Relaxed structures: amorphous SiO2/HfO2 with an oxide layer of 75% Sn and 25% Ta

Each slab has the added oxide between SiO2 below and HfO2 above. Learned potentials melted, quenched and relaxed it. DFT then relaxed only its middle, for up to 12 steps.

A slab (Hf24O113Si24Sn6Ta2), relaxed in r2SCAN:
169
Lattice="10.5 0 0 0 10.5 0 0 0 30" pbc="T T F"
O 3.78 10.468 5.482
O 1.109 0.936 5.561
O 6.567 9.819 5.741
O 9.047 0.356 5.771
O 8.426 7.992 5.899
Si 2.573 0.771 6.242
Si 8.095 9.594 6.273
Si 10.237 1.318 6.396
O 10.096 2.97 6.406
O 6.473 6.124 6.398
Si 5.128 10.182 6.406
O 3.135 2.263 6.58
O 8.878 5.301 6.645
Si 7.968 6.648 6.755
O 5.051 3.951 6.925
O 5.435 1.147 7.088
O 4.681 8.892 7.291
Si 4.541 2.48 7.376
Si 9.962 4.317 7.368
Si 5.628 5.337 7.548
O 0.673 5.413 7.648
O 2.347 10.496 7.677
O 8.275 9.634 7.886
O 10.433 0.871 7.95
O 2.32 7.533 8.066
O 4.578 6.407 8.156
O 7.896 7.128 8.324
Si 3.906 7.888 8.305
Si 0.96 6.769 8.541
O 10.276 7.886 8.529
O 6.603 4.826 8.747
Si 1.273 0.52 8.781
O 9.624 3.639 8.815
Si 8.754 8.41 8.838
O 4.354 2.448 8.983
O 1.765 1.926 9.37
O 7.493 2.356 9.554
O 4.047 8.687 9.705
O 5.906 0.202 9.792
O 1.389 5.997 10.003
O 1.147 9.919 9.976
Si 3.189 2.196 10.078
Si 8.63 3.414 10.076
Si 6.672 5.539 10.223
O 8.577 8.936 10.305
Si 6.649 1.413 10.547
Si 4.637 9.958 10.517
O 3.595 0.71 10.744
O 8.03 4.802 10.719
O 6.663 7.107 10.707
O 2.872 3.621 10.797
O 5.27 5.067 10.875
Si 1.969 4.965 11.14
O 9.232 2.716 11.414
O 5.66 2.342 11.458
Si 1.315 9.806 11.604
O 7.657 0.813 11.708
O 5.326 9.268 11.818
O 1.314 0.85 12.124
O 0.761 4.434 12.071
O 3.028 5.76 12.127
Si 6.19 7.909 12.07
O 2.597 8.909 12.147
Sn 8.717 9.616 12.127
Si 4.617 5.479 12.286
O 0.064 9.016 12.28
Si 8.633 2.144 12.83
O 5.218 6.873 12.87
O 7.469 8.363 12.949
Si 5.588 2.739 13.038
O 5.054 4.278 13.266
O 9.291 0.707 13.403
O 7.195 2.623 13.533
Si 0.587 4.143 13.661
O 4.427 1.924 13.781
O 9.81 3.038 13.823
Sn 0.773 1.191 13.963
Sn 2.786 8.513 14.074
O 1.77 3.012 14.164
O 0.601 5.572 14.355
O 1.713 10.054 14.665
O 4.486 8.688 14.999
Ta 3.584 2.817 15.405
O 1.787 7.753 15.609
O 6.116 0.51 15.661
O 0.204 0.949 15.845
O 5.326 3.336 15.859
O 2.873 4.267 16.343
Sn 0.578 6.185 16.311
O 3.187 1.341 16.372
Sn 6.841 2.272 16.416
O 9.889 7.876 16.446
Ta 5.544 9.438 16.376
O 0.09 4.31 16.525
Hf 0.657 9.489 16.48
O 7.014 8.405 16.7
O 8.427 1.151 16.898
Hf 10.013 2.551 16.913
O 8.066 3.813 16.86
O 1.638 6.167 18.021
O 1.798 9.778 18.017
O 4.664 9.94 18.004
O 1.199 2.245 18.08
Sn 8.495 7.98 18.203
O 9.748 9.721 18.224
O 6.436 1.903 18.309
O 4.464 5.925 18.259
O 9.624 6.195 18.277
Hf 3.019 4.652 18.369
Hf 2.904 0.976 18.502
O 3.891 2.756 18.559
Hf 8.303 4.67 18.728
O 9.269 2.7 18.82
O 7.228 6.52 18.878
Hf 8.155 0.778 18.997
O 7.291 9.408 19.081
O 6.71 4.241 19.822
Hf 5.443 2.642 19.935
O 1.561 4.385 19.883
Hf 5.509 6.08 19.879
Hf 0.509 6.265 19.879
Hf 0.55 9.569 19.945
Hf 0.458 2.656 19.992
Hf 5.537 9.774 19.978
O 1.623 0.896 20.129
O 1.578 7.92 20.168
O 9.528 7.957 20.235
O 4.195 0.828 20.266
O 9.593 0.817 20.427
O 4.255 4.454 20.421
O 9.546 4.571 20.394
O 4.778 7.948 20.36
O 6.757 0.971 20.461
O 0.211 6.168 22.049
O 0.208 2.672 22.051
O 5.461 2.672 22.057
O 5.46 6.173 22.058
O 0.21 9.669 22.051
O 5.463 9.669 22.055
O 8.181 2.673 22.245
O 8.183 6.175 22.244
O 8.185 9.673 22.245
O 2.935 2.674 22.253
O 2.933 6.175 22.252
O 2.933 9.676 22.253
Hf 4.049 0.924 22.544
Hf 9.298 0.924 22.533
Hf 4.049 4.426 22.542
Hf 9.297 4.424 22.531
Hf 4.047 7.926 22.543
Hf 9.299 7.924 22.532
Hf 1.462 2.673 23.637
Hf 6.715 2.671 23.639
Hf 1.461 6.171 23.638
Hf 6.716 6.174 23.639
Hf 1.46 9.672 23.639
Hf 6.717 9.67 23.639
O 0.169 0.923 24.006
O 5.423 0.922 24.014
O 0.168 4.424 24.005
O 5.421 4.426 24.014
O 0.167 7.923 24.006
O 5.421 7.928 24.013
O 2.608 0.924 24.068
O 7.864 0.922 24.061
O 2.609 4.424 24.065
O 7.862 4.424 24.058
O 2.607 7.924 24.066
O 7.864 7.922 24.062

A slab (Hf24O113Si24Sn6Ta2), relaxed in r2SCAN:
169
Lattice="10.5 0 0 0 10.5 0 0 0 29" pbc="T T F"
O 0.8 4.905 5.032
O 2.121 7.28 5.016
O 3.674 9.359 5.321
O 4.831 1.484 5.425
O 0.813 2.128 5.377
O 10.127 7.461 5.387
O 3.021 3.514 5.493
Si 0.868 6.426 5.599
O 6.137 9.443 5.656
Si 1.425 3.586 5.78
O 0.05 10.174 5.79
Si 4.831 10.38 5.899
Si 3.241 7.932 5.988
Si 4.372 2.923 6.181
O 5.405 4.219 6.166
O 4.287 6.705 6.172
Si 9.913 8.779 6.34
O 6.742 6.724 6.409
Si 0.687 0.964 6.527
O 8.355 8.876 6.57
Si 6.857 8.357 6.652
Si 5.452 5.758 6.779
O 1.055 6.288 7.218
O 2.126 0.716 7.27
O 1.073 3.748 7.356
O 2.691 8.242 7.505
O 4.603 10.493 7.492
O 4.023 2.496 7.724
O 10.264 1.556 7.751
O 0.096 8.623 7.803
Si 3.498 0.993 8.122
Si 1.317 7.613 8.108
O 6.269 8.581 8.138
O 5.309 5.519 8.386
Si 0.381 2.865 8.51
O 9.651 3.679 9.183
O 7.886 10.235 9.404
O 3.07 0.287 9.496
Si 6.377 5.078 9.532
O 7.673 6.073 9.467
Si 6.501 9.421 9.519
O 7.035 3.581 9.555
O 1.449 2.508 9.735
O 1.384 7.763 9.721
O 10.4 10.098 10.086
O 5.451 10.434 10.245
Si 8.506 3.281 10.26
Si 8.945 0.161 10.549
O 9.469 7.656 10.504
Si 7.975 7.156 10.63
O 6.784 8.251 10.588
Si 0.292 8.592 10.588
O 8.773 1.743 10.693
Si 3.958 0.234 10.836
O 5.589 5.352 10.925
Si 2.124 2.554 11.261
O 3.599 1.737 11.383
O 2.319 4.15 11.54
O 8.627 4.157 11.607
O 2.693 6.897 11.739
O 3.59 9.481 11.815
O 8.693 9.917 12.024
O 7.643 6.555 12.107
O 0.611 8.862 12.181
Si 6.077 6.122 12.255
O 1.215 1.797 12.368
Si 2.236 5.479 12.477
Si 3.556 8.019 12.519
O 5.056 7.312 12.635
O 0.698 5.725 12.956
Si 9.809 9.299 13.093
Sn 7.982 4.155 13.444
O 6.168 5.117 13.526
O 7.196 2.347 13.597
O 3.251 5.367 13.697
O 9.454 8.029 14.007
O 9.958 0.127 14.078
O 3.232 8.082 14.117
Sn 1.113 1.533 14.346
O 9.874 2.724 14.283
Sn 0.071 6.495 14.641
Sn 8.357 1.252 14.696
Hf 4.597 6.344 14.815
O 2.651 2.69 14.858
O 8.927 5.143 14.896
O 6.215 7.55 14.995
O 1.894 10.293 14.965
O 4.602 4.643 15.832
O 0.869 5.07 15.867
O 7.63 10.358 15.924
Ta 2.679 8.956 15.961
O 1.114 7.583 16.084
O 4.388 9.774 16.09
Sn 9.924 3.636 16.157
Sn 6.182 8.966 16.289
O 8.347 2.327 16.417
Ta 3.53 3.264 16.38
O 0.598 1.923 16.473
O 3.758 7.158 16.488
O 4.928 2.089 16.624
O 2.821 4.618 17.829
Hf 1.08 6.134 17.811
O 2.288 9.736 17.772
O 9.986 4.657 17.884
O 6.071 7.735 17.862
Hf 8.071 0.874 17.969
O 6.279 10.223 18.035
O 9.75 10.151 18.009
O 2.844 2.01 18.05
O 5.912 5.006 18.07
Hf 4.532 6.403 18.341
Hf 0.877 1.01 18.367
Hf 4.821 1.228 18.46
O 10.451 7.414 18.713
O 9.512 2.043 18.777
O 6.681 2.149 18.764
O 2.548 7.118 18.797
Hf 2.76 3.605 19.649
Hf 6.204 3.922 19.613
Hf 6.375 8.822 19.645
Hf 9.592 8.886 19.637
Hf 9.887 3.776 19.69
Hf 2.83 8.901 19.652
O 1.118 2.425 19.841
O 4.52 2.602 19.873
O 4.615 7.801 19.891
O 7.974 7.771 19.854
O 4.343 10.321 19.941
O 1.061 5.006 19.993
O 7.966 10.357 20.014
O 8.06 4.609 20.109
O 4.385 5.102 20.108
O 1.031 10.068 20.053
O 2.746 3.859 21.744
O 6.244 3.86 21.746
O 9.745 3.855 21.748
O 2.746 9.107 21.76
O 6.244 9.108 21.761
O 9.745 9.104 21.759
O 2.746 1.133 21.948
O 2.745 6.385 21.945
O 9.748 6.383 21.946
O 6.248 1.133 21.95
O 9.746 1.127 21.953
O 6.251 6.385 21.95
Hf 0.997 0.018 22.244
Hf 4.496 0.02 22.244
Hf 7.995 0.018 22.246
Hf 0.996 5.27 22.23
Hf 4.497 5.273 22.23
Hf 7.998 5.271 22.234
Hf 2.747 2.609 23.33
Hf 6.247 2.608 23.331
Hf 9.747 2.604 23.332
Hf 2.747 7.852 23.34
Hf 6.248 7.854 23.341
Hf 9.748 7.851 23.34
O 0.999 3.899 23.701
O 4.493 3.901 23.701
O 7.992 3.897 23.703
O 0.997 9.146 23.716
O 4.495 9.146 23.716
O 7.992 9.145 23.717
O 0.997 1.46 23.762
O 4.497 1.462 23.761
O 7.997 1.459 23.766
O 0.996 6.705 23.761
O 4.496 6.706 23.76
O 8.002 6.704 23.764

A slab (Hf24O113Si24Sn6Ta2), relaxed in r2SCAN:
169
Lattice="10.5 0 0 0 10.5 0 0 0 29" pbc="T T F"
O 8.537 1.519 5.069
O 7.627 9.33 5.105
O 7.318 6.586 5.171
O 8.149 4.062 5.344
O 9.685 7.836 5.301
O 0.241 3.421 5.412
O 1.026 5.926 5.575
Si 9.214 2.897 5.728
O 5.529 4.662 5.716
Si 8.112 7.9 5.735
Si 7.677 0.293 5.8
Si 7.079 5.138 5.905
O 2.837 4.144 5.963
O 6.146 0.677 6.233
Si 1.261 4.443 6.213
Si 0.442 7.311 6.154
O 1.574 8.473 6.42
Si 4.309 4.074 6.641
O 4.557 2.524 6.954
O 8.451 0.153 7.217
O 9.367 2.627 7.326
O 7.882 7.853 7.356
O 7.405 5.312 7.497
Si 5.653 1.527 7.552
O 10.353 6.924 7.604
O 3.285 7.091 7.717
O 0.984 4.418 7.832
Si 2.449 8.462 7.803
Si 8.473 1.536 8.086
O 4.376 4.827 8.076
O 7.002 2.208 8.155
O 3.362 9.729 8.151
Si 7.291 6.694 8.345
O 5.745 7.101 8.493
Si 4.351 6.326 8.652
O 5.22 0.755 8.86
Si 9.97 6.993 9.217
O 1.607 8.543 9.192
O 1.533 2.1 9.295
Si 0.949 3.632 9.26
Si 4.156 10.242 9.404
O 8.433 6.449 9.474
O 8.835 1.252 9.624
O 9.963 3.731 9.819
O 9.767 8.465 9.936
O 0.68 6.315 10.13
O 3.581 6.358 10.112
O 4.866 9.011 10.142
O 2.08 4.254 10.272
Si 0.683 9.057 10.426
O 3.265 0.462 10.51
O 0.662 0.142 10.639
Si 1.847 1.227 10.622
Si 2.151 5.791 10.707
Sn 8.761 2.679 10.986
O 6.816 3.205 11.291
Si 5.515 9.138 11.584
O 6.292 0.039 11.774
O 6.436 7.851 11.785
O 1.223 8.497 11.847
O 2.07 1.901 12.091
O 9.377 4.052 12.313
O 2.25 5.939 12.362
O 9.083 1.373 12.505
Si 6.041 3.568 12.64
O 4.869 4.715 12.647
O 4.358 9.148 12.718
O 8.318 6.502 12.882
Sn 7.645 0.297 13.148
Si 7.19 7.596 13.185
O 5.18 2.288 13.332
Sn 1.07 7.415 13.432
Hf 3.277 1.633 13.598
O 7.89 8.959 13.722
Ta 9.035 4.995 13.813
O 7.129 3.816 13.86
Hf 3.62 5.278 14.07
O 0.221 5.845 14.195
Si 3.714 8.936 14.154
O 2.635 10.205 14.222
O 2.695 3.38 14.332
O 6.041 7.091 14.256
O 3.01 7.458 14.282
O 0.347 8.643 14.813
O 7.438 1.266 14.891
O 9.983 3.641 15.008
O 5.113 4.751 15.371
O 7.988 5.703 15.399
O 4.693 9.193 15.398
O 0.686 1.41 15.461
O 4.491 1.312 15.628
Hf 6.016 2.895 15.58
Sn 9.127 2.03 15.741
Sn 1.119 10.01 15.942
Hf 1.343 3.528 15.964
O 2.521 5.174 16.103
Ta 6.541 6.57 16.102
Si 4.328 10.396 16.478
O 7.744 3.26 16.584
O 7.458 8.086 16.658
O 2.793 10.126 17.005
O 9.16 0.688 17.122
O 2.442 2.889 17.513
O 5.241 3.219 17.536
O 10.392 3.191 17.593
O 4.863 6.282 17.6
O 5.395 10.193 17.634
O 7.245 5.701 17.735
O 0.207 9.287 17.658
Sn 3.704 4.612 17.75
O 9.83 6.28 18.049
Hf 8.891 8.135 18.147
Hf 8.71 4.392 18.316
Si 8.782 0.903 18.669
O 7.889 2.223 18.913
O 8.001 10.032 18.984
O 2.12 4.803 19.077
Hf 1.156 2.775 19.236
O 2.101 7.894 19.326
Hf 6.013 2.814 19.422
Hf 6.054 6.218 19.382
O 7.354 7.767 19.382
Hf 6.02 9.575 19.404
Hf 1.23 9.662 19.426
O 2.018 1.002 19.459
Hf 0.868 6.36 19.454
O 10.039 1.026 19.706
O 4.732 4.484 19.771
O 7.306 4.484 19.771
O 5.239 1.001 19.897
O 10.144 4.411 19.877
O 4.902 7.984 19.884
O 10.091 8.128 19.896
O 0.783 2.746 21.525
O 6.03 2.751 21.504
O 0.781 6.251 21.528
O 6.028 6.255 21.507
O 0.782 9.753 21.526
O 6.028 9.762 21.503
O 8.755 2.748 21.712
O 3.501 2.753 21.708
O 3.499 6.255 21.704
O 8.756 6.252 21.715
O 3.499 9.754 21.706
O 8.755 9.751 21.71
Hf 4.618 1.004 21.987
Hf 9.873 1 22.007
Hf 4.617 4.505 21.988
Hf 9.87 4.5 22.01
Hf 4.616 8.006 21.986
Hf 9.871 8.002 22.009
Hf 7.278 2.749 23.093
Hf 2.037 2.75 23.107
Hf 2.038 6.252 23.107
Hf 7.279 6.253 23.094
Hf 2.038 9.752 23.108
Hf 7.279 9.753 23.092
O 0.742 1.004 23.484
O 3.187 1.001 23.524
O 5.986 1.009 23.464
O 8.428 0.999 23.526
O 0.741 4.502 23.484
O 3.185 4.504 23.522
O 5.985 4.506 23.461
O 8.425 4.499 23.525
O 0.742 8.004 23.484
O 3.186 8.002 23.523
O 5.986 8.011 23.457
O 8.426 8.003 23.527

A slab (Hf24O113Si24Sn6Ta2), relaxed in r2SCAN:
169
Lattice="10.5 0 0 0 10.5 0 0 0 29" pbc="T T F"
O 0.289 7.352 5.027
O 8.168 8.371 5.026
O 7.539 0.433 5.186
O 8.546 5.795 5.235
O 2.95 8.216 5.232
O 5.524 9.154 5.157
O 7.878 3.098 5.561
Si 9.219 7.242 5.56
Si 7.068 9.426 5.628
O 3.415 0.221 5.888
O 10.325 4.081 5.933
Si 4.06 9.236 5.887
O 9.895 1.526 5.955
Si 1.636 7.568 5.954
Si 8.265 1.59 6.063
O 1.94 2.366 6.081
Si 8.732 4.411 6.054
Si 0.412 2.685 6.497
O 2.099 6.208 6.727
Si 2.875 1.327 6.932
O 1.203 8.597 7.144
O 9.375 7.399 7.178
O 7.112 9.356 7.26
O 4.313 8.902 7.438
O 7.849 1.303 7.642
O 4.19 2.051 7.578
O 8.316 4.594 7.598
Si 10.303 8.498 7.941
O 9.588 9.929 7.891
O 1.874 0.763 8.122
O 0.317 2.795 8.126
O 5.764 4.244 8.127
O 3.12 4.274 8.152
Si 2.657 5.803 8.201
Si 8.041 10.284 8.227
Si 4.426 3.384 8.48
Si 7.175 4.764 8.688
O 3.954 6.67 8.657
Si 4.272 8.236 8.892
O 7.148 6.357 8.966
Si 0.988 1.728 9.121
O 1.481 5.912 9.298
O 0.049 8.051 9.503
O 5.592 8.222 9.84
O 3.176 9.057 9.75
O 7.703 10.216 9.794
O 10.472 0.799 9.971
O 4.441 3.126 10.044
O 7.434 3.999 10.1
O 1.717 2.62 10.266
Si 6.667 7.1 10.307
Si 0.781 6.87 10.393
O 7.888 7.904 11.014
O 4.98 0.937 11.25
Si 7.933 9.508 11.242
O 6.113 5.933 11.31
O 10.241 6.058 11.323
Si 2.705 8.91 11.294
O 1.954 7.472 11.382
Si 0.193 0.314 11.502
Si 4.606 2.493 11.494
Si 6.817 4.469 11.539
O 1.553 9.972 11.633
Si 1.666 2.749 11.889
O 9.331 10.028 11.909
O 5.84 3.33 12.16
O 3.208 2.486 12.326
O 4.011 9.185 12.26
O 6.712 9.804 12.266
O 0.566 1.629 12.407
Si 5.186 10.326 12.404
O 1.141 4.153 12.495
O 8.088 4.679 12.509
Ta 9.896 4.986 12.922
O 3.89 4.806 13.562
O 5.093 0.64 13.816
O 9.95 6.375 14.146
O 9.73 3.509 14.185
O 2.622 9.727 14.912
Ta 2.956 4.715 15.005
O 2.195 6.51 15.02
O 2.229 2.773 15.053
O 5.058 7.546 15.211
Sn 6.191 1.067 15.381
Sn 3.177 8.024 15.639
Sn 0.169 2.814 15.71
Sn 2.699 0.963 15.823
O 7.306 2.596 15.784
O 7.418 10.164 15.785
O 7.909 5.373 16.004
Sn 9.829 6.593 16.104
O 0.731 0.949 16.231
O 0.783 4.728 16.222
O 4.291 4.724 16.286
Sn 6.484 6.823 16.312
O 4.552 0.761 16.487
O 8.212 7.837 16.509
O 0.357 8.263 16.64
Hf 7.623 3.795 17.304
O 9.662 3.028 17.478
O 2.985 8.433 17.615
Hf 7.764 9.573 17.637
O 5.934 8.33 17.78
O 5.823 3.097 17.922
Hf 0.826 9.702 17.918
O 2.591 0.407 17.989
O 2.543 3.213 17.981
O 6.145 5.701 17.993
O 9.774 5.871 18.015
O 9.495 0.056 18.115
O 2.571 5.756 18.195
O 6.263 0.33 18.26
Hf 4.283 4.412 18.355
Hf 0.9 4.523 18.366
Hf 4.46 9.814 18.375
O 7.919 2.992 19.263
O 8.009 8.286 19.311
O 0.818 8.269 19.367
Hf 9.534 1.683 19.516
Hf 2.635 7.194 19.549
Hf 2.517 1.878 19.566
Hf 6.159 1.899 19.586
Hf 6.182 7.082 19.571
O 0.694 3.01 19.701
Hf 9.536 7.032 19.66
O 4.365 8.332 19.794
O 0.861 0.498 19.941
O 4.279 3.011 19.859
O 4.3 0.522 19.988
O 4.43 5.796 19.98
O 7.875 0.646 20.148
O 0.84 5.781 20.066
O 7.848 5.893 20.105
O 2.604 1.71 21.696
O 6.1 1.707 21.694
O 9.603 1.705 21.694
O 2.596 6.958 21.69
O 6.103 6.956 21.692
O 9.605 6.955 21.692
O 2.602 4.432 21.885
O 6.104 4.43 21.886
O 9.603 4.427 21.881
O 2.603 9.684 21.887
O 6.103 9.68 21.884
O 9.603 9.679 21.883
Hf 0.854 0.3 22.177
Hf 4.354 0.3 22.178
Hf 7.853 0.297 22.176
Hf 0.852 5.549 22.174
Hf 4.353 5.547 22.173
Hf 7.854 5.547 22.174
Hf 2.602 2.964 23.278
Hf 6.102 2.962 23.277
Hf 9.603 2.963 23.276
Hf 2.601 8.212 23.274
Hf 6.102 8.213 23.274
Hf 9.603 8.212 23.275
O 0.853 1.672 23.649
O 7.852 1.671 23.646
O 0.852 6.921 23.648
O 4.349 6.922 23.641
O 7.854 6.921 23.644
O 4.353 1.673 23.651
O 0.851 4.114 23.703
O 4.352 4.114 23.703
O 7.854 4.113 23.704
O 0.852 9.363 23.704
O 4.353 9.363 23.703
O 7.852 9.362 23.703

A slab (Hf24O113Si24Sn6Ta2), relaxed in r2SCAN:
169
Lattice="10.5 0 0 0 10.5 0 0 0 30" pbc="T T F"
O 8.62 4.161 5.493
O 5.714 4.137 5.686
O 0.747 5.16 5.651
O 2.702 7.331 5.779
O 5.277 7.773 5.965
O 3.892 2.138 6.113
O 7.341 6.293 6.102
Si 7.195 4.681 6.164
Si 10.064 4.243 6.313
O 3.81 9.864 6.29
O 3.202 4.806 6.402
Si 2.022 5.938 6.368
Si 4.367 3.67 6.536
Si 3.845 8.242 6.533
O 0.061 2.708 6.662
Si 6.628 7.547 6.819
O 7.486 8.92 6.751
O 9.301 0.423 6.931
Si 3.911 0.792 7.071
Si 8.727 9.537 7.582
O 7.202 4.192 7.701
O 9.757 8.275 7.665
Si 9.943 1.676 7.786
O 9.688 4.899 7.764
O 1.394 6.51 7.751
O 2.667 0.768 8.082
O 5.21 1.019 8.067
O 4.679 3.568 8.125
O 3.847 7.892 8.137
O 6.277 7.185 8.386
Si 0.535 7.675 8.471
Si 8.517 4.153 8.621
O 8.979 2.593 8.738
O 1.433 8.998 8.715
O 0.371 0.977 8.918
O 8.257 10.079 9.033
Si 1.675 0.043 9.119
Si 5.148 2.332 9.054
Si 4.896 7.31 9.244
O 4.444 5.807 9.796
O 6.533 2.475 9.93
O 2.036 4.957 9.938
O 0.224 6.959 9.893
O 7.995 4.73 10.015
O 4 2.891 10.177
Si 3.553 4.506 10.382
O 5.122 8.195 10.549
O 2.233 0.246 10.632
Si 8.17 9.572 10.562
Si 1.092 5.941 10.839
O 8.194 7.926 10.763
Si 7.176 3.628 10.93
O 9.514 10.117 11.256
O 6.788 9.993 11.372
O 0.054 4.979 11.612
O 5.993 4.335 11.714
O 1.915 6.959 11.831
Si 5.744 8.844 11.893
O 8.383 3.253 11.958
O 3.303 4.537 12.002
Si 1.854 0.688 12.16
Si 8.292 7.395 12.308
O 0.716 1.792 12.36
Si 9.337 4.477 12.547
O 8.407 5.847 12.7
O 6.724 7.807 12.827
O 4.42 9.154 12.758
Si 10.014 9.744 12.767
O 1.182 9.754 12.783
O 9.484 8.221 13.032
O 3.136 1.061 13.094
Sn 4.784 4.626 13.217
Sn 3.018 7.813 13.167
O 9.357 0.297 13.787
O 4.411 6.53 13.795
O 9.856 3.901 13.945
Sn 10.321 2.003 14.196
O 6.192 4.848 14.593
O 5.213 0.847 14.723
O 4.056 3.49 14.794
Ta 3.426 1.615 14.92
O 2.239 8.041 14.943
Hf 6.31 6.972 15.005
O 1.598 1.881 15.096
O 8.044 7.774 15.361
O 5.332 8.436 15.827
O 9.511 1.901 16.034
O 0.308 9.728 15.953
O 3.183 10.378 16.079
Hf 5.484 3.968 16.348
Hf 5.479 10.293 16.306
Ta 1.849 8.931 16.51
O 7.493 0.209 16.601
O 6.952 2.786 16.589
Sn 9.1 8.822 16.624
O 6.413 5.874 16.744
Si 8.151 1.732 16.848
O 4.212 2.116 16.931
O 0.225 7.537 17.019
O 2.459 7.843 17.963
O 4.82 4.703 18.246
O 8.355 7.738 18.216
O 9.321 10.006 18.245
O 1.685 10.29 18.26
O 4.891 10.294 18.303
O 8.73 2.105 18.355
O 1.623 2.314 18.398
O 1.658 5.247 18.437
Sn 3.324 1.134 18.493
O 8.72 5.103 18.456
Sn 10.361 6.317 18.611
O 5.146 7.455 18.559
Hf 6.944 6.392 18.672
Hf 0.003 1.128 18.789
Hf 3.461 6.353 18.784
O 3.563 2.566 19.924
O 6.819 2.644 19.934
Hf 8.58 3.62 19.899
Hf 1.637 3.77 19.893
O 10.482 7.859 19.933
Hf 1.736 9.003 19.907
Hf 5.244 9.024 19.946
Hf 8.546 9.065 19.938
Hf 5.215 3.681 20.022
O 10.382 2.626 20.181
O 3.282 7.774 20.18
O 6.94 7.795 20.221
O 6.842 5.146 20.316
O 3.356 10.344 20.322
O 3.408 5.108 20.414
O 10.465 5.108 20.368
O 6.961 10.275 20.369
O 10.489 10.414 20.422
O 1.681 3.96 22.034
O 5.179 3.965 22.032
O 8.688 3.96 22.034
O 1.684 9.209 22.042
O 5.183 9.214 22.04
O 8.692 9.209 22.043
O 1.68 1.237 22.237
O 5.181 1.239 22.232
O 8.684 1.235 22.236
O 1.682 6.488 22.235
O 5.184 6.492 22.227
O 8.684 6.488 22.232
Hf 3.43 0.125 22.524
Hf 6.931 0.126 22.524
Hf 10.433 0.123 22.528
Hf 3.433 5.377 22.516
Hf 6.933 5.378 22.515
Hf 10.433 5.375 22.52
Hf 1.681 2.715 23.622
Hf 5.18 2.715 23.616
Hf 8.682 2.712 23.62
Hf 1.684 7.96 23.627
Hf 5.185 7.961 23.622
Hf 8.686 7.959 23.625
O 3.432 1.569 24.047
O 6.929 1.568 24.044
O 3.43 4.01 23.991
O 6.929 4.009 23.986
O 10.431 4.008 23.996
O 3.437 6.815 24.044
O 6.933 6.815 24.043
O 10.432 6.813 24.048
O 3.432 9.257 23.998
O 6.935 9.257 23.996
O 10.436 9.255 24.005
O 10.43 1.567 24.05
